Relaxed surfaces of Rb3VTeSe3 (Pnma)

Miller indices refer to the conventional cell with roughly a = 10.0 Å, b = 11.3 Å, c = 9.8 Å. A slab's termination, or an adsorbate's site, needn't be the most stable one. Unless it was free, the lattice is the bulk crystal's, which may come from another functional.

A (011) slab (12 Rb, 12 Se, 4 Te and 4 V atoms), relaxed in r2SCAN+rVV10 with the first 12 atoms held:
32
Lattice="9.9552 0 0 0 15.0689 0 0 0 22.8197" pbc="T T F"
Rb 5.505 6.903 10.149
Rb 9.427 14.437 10.149
Se 8.255 4.72 10.452
Se 6.677 12.254 10.452
Se 1.994 1.325 11.439
Se 6.972 1.376 11.381
Se 2.983 8.859 11.439
Se 7.961 8.91 11.381
Se 1.7 5.515 12.368
Se 3.278 13.049 12.368
Rb 4.45 3.332 12.671
Rb 0.528 10.866 12.671
Se 8.334 1.914 8.025
Se 6.599 9.449 8.025
Te 4.867 3.511 8.861
Te 0.11 11.046 8.861
Rb 1.216 3.522 9.109
Rb 3.761 11.057 9.109
Rb 0.411 7.461 9.64
Rb 4.567 14.996 9.64
V 7.17 2.884 9.663
V 7.763 10.418 9.663
Rb 9.544 2.773 13.179
V 2.785 7.351 13.157
Rb 5.389 10.308 13.179
V 2.192 14.885 13.157
Rb 8.739 6.713 13.711
Rb 6.194 14.247 13.711
Te 5.088 6.723 13.959
Te 9.845 14.258 13.959
Se 3.356 0.786 14.795
Se 1.621 8.321 14.795

A (011) slab (12 Rb, 12 Se, 4 Te and 4 V atoms), relaxed in r2SCAN+rVV10 with the first 18 atoms held:
32
Lattice="9.9552 0 0 0 15.0689 0 0 0 22.8197" pbc="T T F"
Se 8.334 1.914 6.775
Se 6.599 9.449 6.775
Te 4.867 3.511 7.611
Te 0.11 11.046 7.611
Rb 1.216 3.522 7.859
Rb 3.761 11.057 7.859
V 7.17 2.884 8.413
Rb 0.411 7.461 8.39
V 7.763 10.418 8.413
Rb 4.567 14.996 8.39
Rb 5.505 6.903 8.899
Rb 9.427 14.437 8.899
Se 8.255 4.72 9.202
Se 6.677 12.254 9.202
Se 6.972 1.376 10.131
Se 7.961 8.91 10.131
Se 1.994 1.325 10.189
Se 2.983 8.859 10.189
Se 1.688 5.435 10.918
Se 3.29 12.969 10.918
Rb 4.378 3.331 11.436
Rb 0.6 10.866 11.436
V 2.73 7.264 11.818
V 2.247 14.798 11.818
Rb 9.539 2.72 11.927
Rb 5.394 10.254 11.927
Rb 8.672 6.579 12.319
Rb 6.261 14.114 12.319
Te 5.02 6.669 12.679
Te 9.913 14.203 12.679
Se 3.468 0.618 13.458
Se 1.51 8.153 13.458

A (011) slab with H added as an adsorbate (1 H, 12 Rb, 12 Se, 4 Te and 4 V atoms, net moment 1 μB), relaxed in r2SCAN+rVV10 with the first 18 atoms held:
33
Lattice="9.9552 0 0 0 15.0689 0 0 0 22.8197" pbc="T T F"
Se 8.334 1.914 6.775
Se 6.599 9.449 6.775
Te 4.867 3.511 7.611
Te 0.11 11.046 7.611
Rb 1.216 3.522 7.859
Rb 3.761 11.057 7.859
V 7.17 2.884 8.413
Rb 0.411 7.461 8.39
V 7.763 10.418 8.413
Rb 4.567 14.996 8.39
Rb 5.505 6.903 8.899
Rb 9.427 14.437 8.899
Se 8.255 4.72 9.202
Se 6.677 12.254 9.202
Se 6.972 1.376 10.131
Se 7.961 8.91 10.131
Se 1.994 1.325 10.189
Se 2.983 8.859 10.189
Se 1.681 5.445 10.932
Se 3.316 12.914 10.967
Rb 4.41 3.416 11.341
Rb 0.578 10.857 11.444
V 2.719 7.277 11.826
V 2.158 14.71 11.797
Rb 9.546 2.722 11.917
Rb 5.409 10.242 11.922
Rb 8.664 6.578 12.322
Rb 6.257 14.123 12.299
Te 5.009 6.684 12.703
Te 9.818 14.201 12.73
Se 3.456 0.842 13.465
Se 1.491 8.164 13.465
H 3.231 0.012 14.659

A (011) slab with H added as an adsorbate (1 H, 12 Rb, 12 Se, 4 Te and 4 V atoms, net moment 1 μB), relaxed in r2SCAN+rVV10 with the first 18 atoms held:
33
Lattice="9.9552 0 0 0 15.0689 0 0 0 22.8197" pbc="T T F"
Se 8.334 1.914 6.775
Se 6.599 9.449 6.775
Te 4.867 3.511 7.611
Te 0.11 11.046 7.611
Rb 1.216 3.522 7.859
Rb 3.761 11.057 7.859
V 7.17 2.884 8.413
Rb 0.411 7.461 8.39
V 7.763 10.418 8.413
Rb 4.567 14.996 8.39
Rb 5.505 6.903 8.899
Rb 9.427 14.437 8.899
Se 8.255 4.72 9.202
Se 6.677 12.254 9.202
Se 6.972 1.376 10.131
Se 7.961 8.91 10.131
Se 1.994 1.325 10.189
Se 2.983 8.859 10.189
Se 1.678 5.466 10.941
Se 3.336 12.904 10.929
Rb 4.374 3.357 11.421
Rb 0.604 10.879 11.388
V 2.715 7.295 11.839
Rb 9.576 2.829 11.876
Rb 5.397 10.253 11.923
V 2.447 14.81 11.877
Rb 8.655 6.605 12.342
Rb 6.252 14.102 12.318
Te 4.996 6.694 12.718
Te 9.901 14.343 12.751
Se 3.599 0.7 13.545
Se 1.479 8.213 13.459
H 0.282 13.499 14.148

A (011) slab with H added as an adsorbate (1 H, 12 Rb, 12 Se, 4 Te and 4 V atoms, net moment 1 μB), relaxed in r2SCAN+rVV10 with the first 18 atoms held:
33
Lattice="9.9552 0 0 0 15.0689 0 0 0 22.8197" pbc="T T F"
Se 8.334 1.914 6.775
Se 6.599 9.449 6.775
Te 4.867 3.511 7.611
Te 0.11 11.046 7.611
Rb 1.216 3.522 7.859
Rb 3.761 11.057 7.859
V 7.17 2.884 8.413
Rb 0.411 7.461 8.39
V 7.763 10.418 8.413
Rb 4.567 14.996 8.39
Rb 5.505 6.903 8.899
Rb 9.427 14.437 8.899
Se 8.255 4.72 9.202
Se 6.677 12.254 9.202
Se 6.972 1.376 10.131
Se 7.961 8.91 10.131
Se 1.994 1.325 10.189
Se 2.983 8.859 10.189
Se 1.676 5.371 10.942
Se 3.293 12.982 10.924
Rb 4.375 3.294 11.44
Rb 0.622 10.872 11.438
H 5.922 6.258 11.624
V 2.254 14.809 11.826
Rb 9.531 2.72 11.925
V 2.633 7.251 11.859
Rb 5.351 10.278 11.903
Rb 6.27 14.11 12.323
Rb 8.796 6.688 12.432
Te 9.924 14.211 12.698
Te 5.022 6.635 12.992
Se 3.484 0.632 13.463
Se 1.615 8.257 13.602
